Relaxed point defects in SrKSiTe3 (C2/m)

Each is one defect in a periodic cell, named by the atoms that it adds and removes. Nearby atoms may have rearranged, and its site needn't be the most stable one. Unless it was free, the lattice is the bulk crystal's, which may come from another functional.

One K vacancy (K7Si8Sr8Te24, charge -1), relaxed in r2SCAN:
47
Lattice="-6.5564 -6.7271 8.8936 -6.5564 6.7271 8.8936 -9.1944 -6.7271 -8.735" pbc="T T T"
Si -9.192 -6.725 -7.584
Te -9.442 -6.704 -1.878
Te -9.144 -2.046 -1.862
Te -13.035 -8.795 -1.827
Te -13.053 -4.679 -1.779
Si -11.81 -6.723 -1.046
Sr -3.91 -2.212 0.006
Sr -7.884 -4.484 0.06
Sr -11.819 -2.247 0.105
Sr -15.745 -8.973 0.153
Sr -15.747 -4.504 0.163
Si -11.812 -6.739 1.302
Si -7.858 0.006 1.255
Te -14.51 -11.404 2.04
Te -6.623 -2.062 2.016
Te -2.365 0.015 1.982
Te -10.616 -8.812 2.096
Te -10.577 -4.671 2.071
Te -14.518 -2.067 2.091
Te -10.236 -0.001 2.103
Te -14.191 -6.733 2.15
K -13.322 -9.233 4.527
K -13.133 -4.334 4.539
K -5.234 -4.331 4.461
K -9.182 -2.406 4.5
K -9.186 2.423 4.502
K -17.055 -2.27 4.578
Te -12.083 -6.733 6.941
Te -7.795 -4.672 6.927
Te -8.127 0.002 6.893
Te -7.748 4.64 6.905
Te -19.929 -6.731 7.006
Te -15.651 -4.641 7.035
Te -11.735 -2.064 6.988
Te -11.729 2.074 6.972
Si -10.505 0.008 7.745
Si -14.459 -6.736 7.802
Sr -10.483 -4.485 8.948
Sr -18.37 -4.504 8.997
Sr -14.455 -2.209 8.99
Si -10.462 -0.009 10.092
Te -13.203 -4.65 10.926
Te -9.221 -2.046 10.864
Te -9.271 2.088 10.859
Te -12.839 -0.007 10.954
K -11.602 -2.505 13.365
Si -13.112 -0.012 16.59

One Sr vacancy (K8Si8Sr7Te24, charge -2), relaxed in r2SCAN:
47
Lattice="-6.5564 -6.7271 8.8936 -6.5564 6.7271 8.8936 -9.1944 -6.7271 -8.735" pbc="T T T"
Si -9.157 -6.79 -7.562
K -10.52 -4.305 -4.384
Te -12.996 -8.749 -1.875
Te -9.398 -6.657 -1.898
Te -9.117 -2.026 -1.873
Te -13.005 -4.642 -1.806
Si -11.791 -6.735 -1.06
Sr -3.912 -2.22 -0.015
Sr -7.872 -4.437 0.078
Sr -11.836 -2.218 0.144
Sr -15.751 -4.802 0.166
Si -7.854 0.041 1.245
Si -11.788 -6.703 1.307
Te -14.593 -2.233 2.027
Te -6.619 -2.021 2.014
Te -2.368 -0.032 1.994
Te -10.539 -8.78 2.056
Te -10.524 -4.629 2.054
Te -10.238 0.058 2.072
Te -14.481 -11.542 2.192
Te -14.096 -6.756 2.22
K -13.128 -9.147 4.511
K -13.113 -4.309 4.533
K -5.24 -4.305 4.531
K -9.163 -2.408 4.523
K -9.192 2.418 4.504
K -17.033 -2.364 4.583
Te -7.863 -4.862 6.809
Te -8.205 -0.016 6.822
Te -19.942 -6.751 7.045
Te -12.061 -6.658 6.964
Te -15.715 -4.641 7.046
Te -11.75 -2.057 6.98
Te -11.786 2.088 6.978
Te -7.695 4.471 7.019
Si -10.513 0.025 7.736
Si -14.445 -6.688 7.79
Sr -10.335 -4.401 8.926
Sr -18.518 -4.405 9.017
Sr -14.43 -2.206 8.956
Si -10.521 -0.004 10.103
Te -13.152 -4.629 10.88
Te -9.295 -2.006 10.915
Te -12.916 0.057 10.939
Te -9.315 2.094 10.852
K -11.824 -2.362 13.347
Si -13.154 -0.074 16.598

One Sr vacancy (K8Si8Sr7Te24, charge -1, atomic moments summing to 0.6 μB), loosely relaxed in r2SCAN:
47
Lattice="-6.5564 -6.7271 8.8936 -6.5564 6.7271 8.8936 -9.1944 -6.7271 -8.735" pbc="T T T"
Si -9.206 -6.798 -7.572
K -10.541 -4.264 -4.364
Te -9.426 -6.675 -1.914
Te -9.108 -2.031 -1.873
Te -13.087 -8.741 -1.847
Te -13.032 -4.637 -1.805
Si -11.822 -6.744 -1.071
Sr -3.941 -2.235 0.019
Sr -7.876 -4.459 0.074
Sr -11.811 -2.228 0.117
Sr -15.753 -4.802 0.166
Si -7.865 0.037 1.244
Si -11.801 -6.72 1.29
Te -6.638 -2.033 2.017
Te -2.388 -0.021 2.009
Te -14.536 -11.483 2.091
Te -10.558 -8.793 2.051
Te -10.562 -4.638 2.054
Te -14.558 -2.167 2.059
Te -10.26 0.045 2.062
Te -14.135 -6.805 2.176
K -13.116 -9.133 4.536
K -13.118 -4.332 4.541
K -5.222 -4.256 4.509
K -9.177 -2.41 4.503
K -9.186 2.392 4.491
K -17.068 -2.395 4.603
Te -7.789 -4.786 6.914
Te -8.169 -0.074 6.87
Te -19.922 -6.744 7.026
Te -12.037 -6.682 6.974
Te -15.683 -4.635 7.034
Te -11.742 -2.07 6.988
Te -11.749 2.078 6.976
Te -7.742 4.54 6.988
Si -14.432 -6.691 7.792
Si -10.505 0.005 7.754
Sr -18.469 -4.387 8.965
Sr -10.381 -4.383 8.971
Sr -14.433 -2.194 8.957
Si -10.488 -0.009 10.115
Te -13.17 -4.628 10.881
Te -9.206 -1.999 10.882
Te -9.283 2.097 10.86
Te -12.886 0.051 10.956
K -11.778 -2.395 13.326
Si -13.103 -0.082 16.608

One Si vacancy (K8Si7Sr8Te24, charge +2), loosely relaxed in r2SCAN:
47
Lattice="-6.5564 -6.7271 8.8936 -6.5564 6.7271 8.8936 -9.1944 -6.7271 -8.735" pbc="T T T"
Te -9.045 -6.485 -7.402
K -10.605 -4.207 -4.192
Te -9.461 -6.648 -1.916
Te -8.979 -2.051 -1.885
Te -13.021 -8.814 -1.806
Te -13.131 -4.681 -1.839
Si -11.835 -6.702 -1.07
Sr -11.711 -2.259 -0.001
Sr -3.99 -2.27 0.04
Sr -15.75 -4.466 0.211
Sr -7.864 -4.467 0.154
Si -11.823 -6.7 1.276
Si -7.851 0.048 1.264
Te -10.564 -8.756 2.021
Te -10.26 -0.001 2.036
Te -10.632 -4.618 2.053
Te -6.61 -1.989 2.072
Te -14.197 -6.761 2.155
Te -14.327 -2.113 2.196
Te -2.47 -0.021 2.195
K -9.282 2.452 4.445
K -5.263 -4.273 4.468
K -9.183 -2.311 4.489
K -12.952 -8.939 4.629
K -12.977 -4.367 4.634
K -16.988 -2.456 4.658
Te -8.141 0.184 6.84
Te -11.956 -6.665 7.037
Te -15.536 -4.633 6.984
Te -11.643 -2.04 7.013
Te -11.804 2.071 6.982
Te -7.782 4.684 6.99
Te -19.937 -6.669 7.1
Te -7.796 -4.608 7.092
Si -14.354 -6.701 7.812
Si -10.494 0.068 7.761
Sr -6.615 -1.97 8.714
Sr -18.133 -4.438 8.895
Sr -14.377 -2.143 8.939
Sr -10.536 -4.415 9.044
Si -10.432 0.053 10.116
Te -9.158 -2.003 10.884
Te -9.245 2.126 10.913
Te -13.255 -4.589 10.951
Te -12.801 0.014 10.98
K -11.795 -2.384 13.352
Si -13.138 0.017 16.506

One Si vacancy (K8Si7Sr8Te24, charge -2), relaxed in r2SCAN:
47
Lattice="-6.5564 -6.7271 8.8936 -6.5564 6.7271 8.8936 -9.1944 -6.7271 -8.735" pbc="T T T"
K -10.524 -4.545 -4.574
Te -12.966 -8.777 -1.91
Te -9.393 -6.721 -1.944
Te -9.216 -2.069 -1.852
Te -12.974 -4.642 -1.83
Si -11.77 -6.721 -1.089
Sr -3.943 -2.273 -0.053
Sr -7.884 -4.465 0.039
Sr -15.683 -4.318 0.273
Sr -11.903 -2.231 0.335
Si -11.749 -6.758 1.268
Si -7.855 0.01 1.258
Te -2.12 -0.038 1.468
Te -14.698 -11.447 1.666
Te -6.629 -2.07 2.019
Te -10.55 -8.834 2.056
Te -14.132 -6.797 2.069
Te -10.448 -4.76 2.083
Te -10.196 0.064 2.179
Te -14.345 -2.295 2.286
K -13.284 -9.312 4.361
K -16.966 -2.278 4.38
K -13.103 -4.433 4.495
K -9.181 -2.371 4.532
K -5.228 -4.481 4.608
K -9.074 2.604 4.625
Te -12.138 -6.807 6.893
Te -8.144 0.106 6.917
Te -11.783 2.038 6.919
Te -15.682 -4.663 7.022
Te -7.833 -4.589 6.975
Te -11.743 -2.062 6.96
Te -7.745 4.803 7.123
Te -20.167 -6.743 7.428
Si -10.524 0.005 7.733
Si -14.493 -6.752 7.789
Si -6.77 -6.394 8.494
Sr -6.553 -2.172 8.792
Sr -10.511 -4.532 8.859
Sr -14.431 -2.247 8.944
Sr -18.398 -4.501 9.023
Si -10.517 0.005 10.089
Te -9.295 -2.066 10.835
Te -13.164 -4.646 10.906
Te -12.898 0.002 10.927
Te -9.318 2.063 10.89
K -11.777 -2.242 13.527

One Si vacancy (K8Si7Sr8Te24, charge -4), relaxed in r2SCAN:
47
Lattice="-6.5564 -6.7271 8.8936 -6.5564 6.7271 8.8936 -9.1944 -6.7271 -8.735" pbc="T T T"
K -10.524 -4.532 -4.587
Te -12.971 -8.791 -1.865
Te -9.387 -6.721 -1.929
Te -12.972 -4.66 -1.866
Te -9.123 -2.088 -1.888
Si -11.775 -6.725 -1.096
Sr -3.863 -2.17 -0.056
Sr -7.875 -4.463 0.047
Sr -11.891 -2.183 0.18
Si -7.854 0.004 1.238
Si -11.755 -6.723 1.26
Te -2.504 -0.002 1.797
Te -14.525 -11.312 1.983
Te -10.507 -8.77 2.048
Te -10.507 -4.675 2.047
Te -14.517 -2.133 1.992
Te -6.653 -2.088 1.988
Te -14.137 -6.724 2.053
Te -10.188 0.002 2.181
K -17.077 -2.191 4.309
K -13.21 -9.216 4.385
K -13.208 -4.235 4.385
K -9.098 -2.501 4.614
K -9.101 2.504 4.614
K -5.233 -4.53 4.684
Te -12.137 -6.722 6.834
Te -11.786 -2.053 6.947
Te -8.161 0.003 6.933
Te -11.789 2.054 6.948
Te -15.683 -4.641 7.009
Te -7.786 -4.601 7.014
Te -7.785 4.601 7.013
Te -19.852 -6.726 7.237
Si -10.544 0.001 7.727
Si -14.476 -6.727 7.763
Sr -10.418 -4.553 8.841
Sr -14.432 -2.26 8.935
Sr -6.554 -2.319 8.862
Sr -6.553 2.328 8.869
Sr -18.451 -4.541 9.076
Si -10.524 0.003 10.083
Te -13.208 -4.63 10.878
Te -9.33 -2.06 10.857
Te -12.912 -0.002 10.916
Te -9.334 2.068 10.862
K -11.786 -2.198 13.576
Si -13.107 0.005 17.722

One Si vacancy (K8Si7Sr8Te24, charge +1, atomic moments summing to 0.5 μB), loosely relaxed in r2SCAN:
47
Lattice="-6.5564 -6.7271 8.8936 -6.5564 6.7271 8.8936 -9.1944 -6.7271 -8.735" pbc="T T T"
Te -9.135 -6.424 -7.239
K -10.619 -4.237 -4.231
Te -9.449 -6.667 -1.929
Te -8.995 -2.045 -1.909
Te -12.995 -8.845 -1.826
Te -13.119 -4.709 -1.832
Si -11.823 -6.732 -1.077
Sr -11.696 -2.296 0.027
Sr -7.835 -4.472 0.102
Sr -3.965 -2.169 0.105
Sr -15.692 -4.446 0.291
Si -7.856 0.051 1.247
Si -11.791 -6.753 1.271
Te -10.572 -8.834 2.015
Te -10.541 -4.713 2.049
Te -10.25 -0.01 2.045
Te -14.167 -6.838 2.14
Te -6.662 -2.016 2.051
Te -14.133 -2.18 2.17
Te -2.75 0.19 2.175
K -5.25 -4.298 4.468
K -16.957 -2.313 4.503
K -9.196 -2.326 4.496
K -9.204 2.447 4.485
K -12.952 -8.979 4.628
K -13.002 -4.381 4.573
Te -8.107 0.151 6.886
Te -11.988 -6.656 7.004
Te -15.577 -4.623 6.956
Te -7.812 -4.632 7.026
Te -11.698 -1.967 6.962
Te -11.718 2.142 7.005
Te -19.965 -6.684 7.148
Te -7.764 4.695 7.101
Si -14.38 -6.685 7.789
Si -10.477 0.086 7.76
Sr -6.6 -2.071 8.73
Sr -18.176 -4.501 8.897
Sr -14.398 -2.159 8.933
Sr -10.554 -4.354 8.96
Si -10.432 0.075 10.112
Te -13.249 -4.584 10.917
Te -9.18 -1.987 10.872
Te -9.25 2.145 10.919
Te -12.808 0.02 10.956
K -11.814 -2.366 13.376
Si -13.144 0.053 16.684

One Si vacancy (K8Si7Sr8Te24, charge -1, atomic moments summing to 0.6 μB), relaxed in r2SCAN:
47
Lattice="-6.5564 -6.7271 8.8936 -6.5564 6.7271 8.8936 -9.1944 -6.7271 -8.735" pbc="T T T"
K -10.399 -4.392 -4.445
Te -12.987 -8.797 -1.89
Te -9.41 -6.726 -1.939
Te -12.99 -4.657 -1.886
Te -9.182 -2.059 -1.828
Si -11.787 -6.726 -1.094
Sr -3.936 -2.234 0.034
Sr -7.876 -4.481 0.059
Sr -11.886 -2.266 0.25
Si -11.758 -6.724 1.262
Si -7.87 0.004 1.284
Te -1.773 0.007 1.271
Te -6.629 -2.068 2.04
Te -10.491 -8.743 2.067
Te -14.148 -6.738 2.07
Te -10.491 -4.705 2.07
Te -10.243 0.006 2.132
Te -14.399 -11.015 2.203
Te -14.383 -2.417 2.217
K -9.238 -2.368 4.473
K -16.946 -2.344 4.454
K -9.233 2.39 4.468
K -13.076 -9.042 4.592
K -13.068 -4.418 4.587
K -5.208 -4.446 4.559
Te -7.95 -4.632 6.797
Te -7.937 4.613 6.821
Te -8.142 0.015 6.894
Te -12.113 -6.731 7.016
Te -11.74 -2.055 6.989
Te -11.742 2.072 6.992
Te -15.732 -4.667 7.065
Te -20.353 -6.723 7.555
Si -14.503 -6.728 7.831
Si -10.513 0.009 7.753
Si -7.101 -6.729 7.919
Sr -6.551 -2.284 8.828
Sr -10.495 -4.488 8.917
Sr -6.54 2.287 8.864
Sr -14.431 -2.242 8.952
Sr -18.443 -4.454 9.141
Si -10.492 0 10.103
Te -13.181 -4.654 10.933
Te -9.25 -2.059 10.866
Te -12.87 0.001 10.944
Te -9.261 2.06 10.877
K -11.756 -2.27 13.458

One Si vacancy (K8Si7Sr8Te24, charge -3, atomic moments summing to 0.5 μB), relaxed in r2SCAN:
47
Lattice="-6.5564 -6.7271 8.8936 -6.5564 6.7271 8.8936 -9.1944 -6.7271 -8.735" pbc="T T T"
K -10.522 -4.521 -4.57
Te -12.976 -8.792 -1.86
Te -9.395 -6.721 -1.926
Te -12.975 -4.657 -1.859
Te -9.141 -2.081 -1.885
Si -11.779 -6.725 -1.088
Sr -3.894 -2.194 -0.078
Sr -7.875 -4.463 0.052
Sr -11.866 -2.194 0.188
Si -7.844 0.003 1.238
Si -11.756 -6.726 1.269
Te -2.326 0 1.654
Te -14.57 -11.386 1.911
Te -14.565 -2.062 1.917
Te -6.622 -2.078 1.994
Te -10.519 -8.777 2.062
Te -14.14 -6.724 2.067
Te -10.52 -4.672 2.059
Te -10.177 0 2.181
K -17.077 -2.203 4.324
K -13.236 -9.252 4.368
K -13.234 -4.199 4.369
K -9.077 -2.529 4.63
K -9.078 2.537 4.63
K -5.231 -4.517 4.666
Te -12.141 -6.726 6.822
Te -11.78 -2.054 6.937
Te -8.162 0.005 6.924
Te -11.783 2.053 6.936
Te -15.699 -4.646 7.01
Te -7.742 -4.669 7.086
Te -7.74 4.669 7.087
Te -19.995 -6.727 7.342
Si -10.545 0.002 7.727
Si -14.476 -6.727 7.762
Sr -10.449 -4.53 8.819
Si -6.564 -6.724 8.851
Sr -14.433 -2.26 8.94
Sr -6.556 -2.293 8.863
Sr -6.555 2.301 8.871
Sr -18.423 -4.528 9.082
Si -10.53 0.004 10.083
Te -13.178 -4.641 10.881
Te -9.33 -2.061 10.851
Te -12.914 -0.001 10.923
Te -9.332 2.07 10.856
K -11.785 -2.209 13.559

One Te vacancy (K8Si8Sr8Te23, charge +2), relaxed in r2SCAN:
47
Lattice="-6.5564 -6.7271 8.8936 -6.5564 6.7271 8.8936 -9.1944 -6.7271 -8.735" pbc="T T T"
K -10.589 -4.302 -4.206
Te -9.486 -6.733 -1.906
Te -9.064 -2.053 -1.893
Te -13.067 -8.839 -1.815
Te -13.126 -4.708 -1.812
Si -11.855 -6.756 -1.052
Sr -7.913 -4.521 0.098
Sr -11.764 -2.28 0.057
Sr -4.092 -2.274 0.151
Sr -15.679 -4.551 0.326
Si -16.185 -0.761 0.9
Si -11.823 -6.772 1.294
Si -7.892 0.017 1.25
Te -10.582 -8.84 2.028
Te -10.301 0.018 2.03
Te -2.403 -0.036 2.037
Te -10.617 -4.695 2.057
Te -6.76 -2.074 2.063
Te -14.443 -1.984 2.133
Te -14.192 -6.878 2.183
K -5.259 -4.249 4.414
K -9.249 -2.291 4.485
K -9.285 2.397 4.459
K -12.986 -9.033 4.646
K -13.032 -4.423 4.552
K -17.033 -2.44 4.628
Te -7.803 -4.556 6.949
Te -8.138 0.189 6.873
Te -19.859 -6.664 6.976
Te -11.992 -6.728 7.012
Te -15.512 -4.628 6.965
Te -11.674 -2.046 6.995
Te -11.784 2.071 7.01
Te -7.735 4.747 7.305
Si -14.389 -6.727 7.796
Si -10.501 0.044 7.77
Sr -6.654 -2.014 8.713
Sr -18.135 -4.467 8.836
Sr -10.535 -4.463 8.973
Sr -14.374 -2.188 8.977
Si -10.45 0.019 10.122
Te -13.229 -4.659 10.95
Te -9.209 -2.062 10.88
Te -9.238 2.083 10.913
Te -12.818 0.009 10.986
K -11.8 -2.413 13.355
Si -12.98 0.258 16.552

One Te vacancy (K8Si8Sr8Te23, charge -2), relaxed in r2SCAN:
47
Lattice="-6.5564 -6.7271 8.8936 -6.5564 6.7271 8.8936 -9.1944 -6.7271 -8.735" pbc="T T T"
Si -8.993 -6.337 -7.477
K -10.648 -4.526 -4.082
Te -9.04 -6.705 -1.858
Te -9.078 -2.085 -1.852
Te -13.219 -4.451 -1.771
Te -13.201 -9.182 -1.737
Si -11.817 -6.791 -1.606
Sr -7.862 -4.514 0.115
Sr -11.854 -2.298 0.145
Sr -3.901 -2.164 0.138
Sr -15.739 -4.392 0.215
Si -11.824 -6.806 0.857
Si -7.869 -0.009 1.279
Te -10.688 -8.884 1.913
Te -14.171 -6.822 1.952
Te -10.623 -4.801 1.959
Te -2.296 0.109 2.008
Te -6.634 -2.061 2.072
Te -10.246 -0.056 2.14
Te -14.507 -1.898 2.168
K -13.183 -4.322 4.413
K -13.052 -8.945 4.548
K -5.277 -4.451 4.543
K -9.186 -2.475 4.516
K -9.201 2.465 4.49
K -17.131 -2.154 4.723
Te -7.898 -4.725 6.942
Te -8.113 0.062 6.906
Te -12.053 -6.684 7.003
Te -15.657 -4.674 7.003
Te -11.663 -2.057 7.023
Te -11.66 2.137 7.047
Te -7.878 4.69 6.995
Te -19.971 -6.819 7.053
Si -14.446 -6.73 7.814
Si -10.476 0.032 7.785
Sr -6.626 -2.262 8.764
Sr -18.361 -4.644 8.935
Sr -10.485 -4.476 8.997
Sr -14.448 -2.223 8.966
Si -10.439 0.016 10.145
Te -13.22 -4.657 10.934
Te -9.22 -2.063 10.926
Te -9.256 2.093 10.949
Te -12.819 -0.03 10.973
K -11.855 -2.411 13.419
Si -13.143 -0.009 16.731

One Te vacancy (K8Si8Sr8Te23, charge +1, atomic moments summing to 0.4 μB), relaxed in r2SCAN:
47
Lattice="-6.5564 -6.7271 8.8936 -6.5564 6.7271 8.8936 -9.1944 -6.7271 -8.735" pbc="T T T"
K -10.591 -4.261 -4.186
Te -9.48 -6.706 -1.894
Te -9.07 -2.042 -1.875
Te -13.052 -8.843 -1.802
Te -13.127 -4.697 -1.803
Si -11.856 -6.742 -1.051
Sr -7.863 -4.483 0.093
Sr -11.776 -2.301 0.117
Sr -3.901 -2.214 0.084
Sr -15.763 -4.316 0.248
Si -16.295 -0.975 1.06
Si -11.833 -6.763 1.291
Si -7.843 0.006 1.25
Te -10.651 -8.879 1.998
Te -6.647 -2.063 2.029
Te -10.246 -0.02 2.046
Te -14.216 -6.77 2.142
Te -10.557 -4.733 2.071
Te -2.434 0.089 2.14
Te -14.322 -1.876 2.293
K -9.246 2.396 4.423
K -13.047 -4.367 4.525
K -5.256 -4.342 4.486
K -9.159 -2.362 4.52
K -12.999 -8.985 4.631
K -17.041 -2.387 4.606
Te -7.87 4.67 6.736
Te -8.134 0.174 6.881
Te -11.988 -6.703 6.99
Te -15.529 -4.626 6.971
Te -11.69 -2.022 6.99
Te -11.752 2.115 7.008
Te -19.97 -6.771 7.118
Te -7.746 -4.629 7.096
Si -14.376 -6.717 7.796
Si -10.502 0.063 7.758
Sr -6.639 -1.995 8.736
Sr -18.181 -4.549 8.829
Sr -10.515 -4.449 8.962
Sr -14.398 -2.183 8.979
Si -10.454 0.034 10.112
Te -13.215 -4.639 10.918
Te -9.216 -2.044 10.872
Te -9.247 2.09 10.927
Te -12.827 0.017 10.967
K -11.786 -2.397 13.337
Si -13.18 -0.064 16.588

One interstitial K atom (K9Si8Sr8Te24, charge +1), relaxed in r2SCAN:
49
Lattice="-6.5564 -6.7271 8.8936 -6.5564 6.7271 8.8936 -9.1944 -6.7271 -8.735" pbc="T T T"
Si -9.191 -6.731 -7.576
K -10.496 -4.351 -4.314
Te -9.427 -6.726 -1.895
Te -9.109 -2.073 -1.882
Te -13.022 -8.795 -1.802
Te -13.026 -4.672 -1.801
Si -11.797 -6.733 -1.051
Sr -3.937 -2.245 0.043
Sr -7.859 -4.488 0.06
Sr -11.814 -2.217 0.093
Sr -15.731 -8.944 0.166
Sr -15.731 -4.516 0.174
Si -7.845 -0.004 1.223
Si -11.811 -6.732 1.299
Te -6.635 -2.068 2.013
Te -10.231 -0.008 2.048
Te -2.368 -0.008 2.001
Te -14.522 -11.396 2.07
Te -10.585 -8.819 2.067
Te -10.593 -4.642 2.072
Te -14.517 -2.062 2.074
Te -14.17 -6.735 2.164
K -13.182 -9.189 4.541
K -9.137 -6.731 4.476
K -13.185 -4.27 4.543
K -5.159 -4.264 4.462
K -9.17 -2.272 4.5
K -9.178 2.264 4.497
K -17.05 -2.383 4.58
Te -12.052 -6.729 6.923
Te -7.766 -4.645 6.928
Te -7.761 4.635 6.93
Te -19.932 -6.73 6.994
Te -15.672 -4.667 7.012
Te -11.706 -2.072 6.987
Te -8.119 0.001 6.95
Te -11.716 2.062 6.987
Si -14.448 -6.732 7.765
Si -10.505 -0.002 7.774
Sr -10.494 -4.49 8.945
Sr -14.415 -2.247 8.941
Sr -18.371 -4.521 8.993
Si -10.457 -0.003 10.125
Te -13.201 -4.659 10.901
Te -9.236 -2.07 10.876
Te -9.241 2.066 10.876
Te -12.854 -0.009 10.959
K -11.712 -2.474 13.354
Si -13.096 -0.004 16.596

One interstitial Sr atom (K8Si8Sr9Te24, charge +2), loosely relaxed in r2SCAN:
49
Lattice="-6.5564 -6.7271 8.8936 -6.5564 6.7271 8.8936 -9.1944 -6.7271 -8.735" pbc="T T T"
Si -9.296 -6.725 -7.647
K -10.573 -4.385 -4.324
Te -9.172 -2.075 -1.881
Te -9.485 -6.722 -1.847
Te -13.06 -8.789 -1.744
Te -13.072 -4.673 -1.745
Si -11.841 -6.727 -0.994
Sr -4.02 -2.257 0.009
Sr -7.92 -4.471 0.083
Sr -11.87 -2.199 0.1
Si -7.863 0.001 1.187
Si -11.891 -6.73 1.362
Te -2.46 -0.006 1.939
Te -14.63 -11.391 1.994
Te -14.625 -2.053 1.999
Te -6.675 -2.057 2.004
Te -10.258 -0.005 1.995
Te -10.632 -8.801 2.191
Te -14.256 -6.732 2.18
Te -10.636 -4.657 2.188
K -13.317 -9.249 4.526
Sr -9.242 -6.73 4.49
K -13.326 -4.211 4.528
K -5.173 -4.206 4.463
K -9.243 -2.173 4.497
K -9.251 2.176 4.495
K -17.123 -2.341 4.57
Te -7.864 -4.661 6.801
Te -7.862 4.654 6.799
Te -12.08 -6.727 6.852
Te -19.988 -6.723 6.966
Te -15.735 -4.659 7.013
Te -11.811 -2.066 6.984
Te -8.238 0.006 7
Te -11.822 2.056 6.983
Si -14.5 -6.728 7.723
Si -10.635 -0.002 7.802
Sr -10.576 -4.475 8.914
Sr -6.627 -2.195 8.879
Sr -6.629 2.2 8.891
Sr -18.425 -4.532 9.005
Sr -14.478 -2.253 8.965
Si -10.556 0.003 10.16
Te -13.243 -4.661 10.898
Te -9.322 -2.067 10.868
Te -9.327 2.075 10.872
Te -12.978 -0.003 11.03
K -11.728 -2.517 13.356
Si -13.159 -0.003 16.519

One interstitial Si atom (K8Si9Sr8Te24, charge +2), relaxed in r2SCAN:
49
Lattice="-6.5564 -6.7271 8.8936 -6.5564 6.7271 8.8936 -9.1944 -6.7271 -8.735" pbc="T T T"
Si -9.178 -6.731 -7.578
K -10.508 -4.352 -4.292
Te -9.415 -6.723 -1.857
Te -9.15 -2.063 -1.848
Te -12.992 -8.819 -1.72
Te -13.011 -4.653 -1.72
Si -11.784 -6.731 -1.057
Sr -7.803 -4.442 0.007
Sr -3.937 -2.206 0.018
Sr -11.823 -2.151 0.114
Si -11.879 -6.73 1.282
Si -7.86 -0.004 1.261
Te -6.633 -2.073 2.023
Te -2.349 -0.015 2.021
Te -14.528 -11.378 2.1
Te -14.502 -2.067 2.103
Te -10.237 -0.01 2.13
Te -10.443 -8.666 2.2
Te -14.184 -6.737 2.19
Te -10.455 -4.79 2.206
Si -8.929 -6.727 3.362
K -5.23 -4.274 4.511
K -13.198 -9.173 4.608
K -13.207 -4.287 4.608
K -17.055 -2.383 4.602
K -9.104 -2.283 4.562
K -9.118 2.281 4.562
Te -12.092 -6.72 6.927
Te -7.816 -4.686 6.906
Te -7.798 4.659 6.909
Te -19.939 -6.729 7.008
Te -15.722 -4.682 7.042
Te -11.683 -2.084 6.974
Te -8.113 0.008 6.996
Te -11.707 2.061 6.968
Si -10.522 -0.004 7.742
Si -14.459 -6.731 7.805
Sr -10.491 -4.529 8.941
Sr -14.36 -2.294 8.877
Sr -6.582 -2.271 8.888
Sr -6.581 2.267 8.917
Sr -18.384 -4.59 9.024
Si -10.412 -0.002 10.093
Te -13.211 -4.651 10.917
Te -9.284 -2.064 10.913
Te -9.31 2.075 10.909
Te -12.966 -0.017 10.99
K -11.776 -2.466 13.403
Si -13.126 -0.008 16.587

One interstitial Si atom (K8Si9Sr8Te24, charge +4), relaxed in r2SCAN:
49
Lattice="-6.5564 -6.7271 8.8936 -6.5564 6.7271 8.8936 -9.1944 -6.7271 -8.735" pbc="T T T"
Si -9.073 -6.729 -7.553
K -10.486 -4.313 -4.35
Te -9.201 -2.016 -1.924
Te -13.023 -8.861 -1.817
Te -13.081 -4.633 -1.83
Te -9.529 -6.704 -1.173
Si -12.12 -6.731 -0.974
Sr -7.607 -4.094 -0.072
Sr -3.829 -2.132 -0.079
Sr -11.805 -2.136 0.078
Sr -15.727 -9.163 0.18
Sr -15.731 -4.302 0.245
Si -7.805 0.007 1.25
Si -12.308 -6.731 1.365
Si -9.25 -6.721 1.41
Te -6.458 -1.983 2.043
Te -2.254 -0.028 2.034
Te -14.409 -11.406 2.177
Te -10.715 -8.655 2.159
Te -10.729 -4.792 2.159
Te -14.371 -2.029 2.18
Te -10.155 -0.032 2.157
Te -14.569 -6.751 2.29
K -5.308 -4.411 4.424
K -17.032 -2.453 4.529
K -13.277 -9.087 4.609
K -13.302 -4.367 4.6
K -8.931 -2.31 4.56
K -8.968 2.305 4.558
Te -11.628 -2.168 6.798
Te -11.682 2.116 6.785
Te -12.099 -6.702 6.892
Te -7.772 -4.725 6.907
Te -7.704 4.672 6.899
Te -19.875 -6.699 6.976
Te -15.798 -4.744 6.963
Te -8.128 0.017 7.283
Si -10.762 -0.013 7.617
Si -14.454 -6.727 7.783
Sr -14.192 -2.61 8.748
Sr -10.4 -4.592 8.904
Sr -18.35 -4.609 9.031
Si -9.582 0.005 9.58
Te -9.264 -2.078 10.832
Te -13.424 -0.006 10.782
Te -9.337 2.11 10.811
Te -13.093 -4.676 10.929
K -11.825 -2.284 13.298
Si -13.035 -0.006 16.606
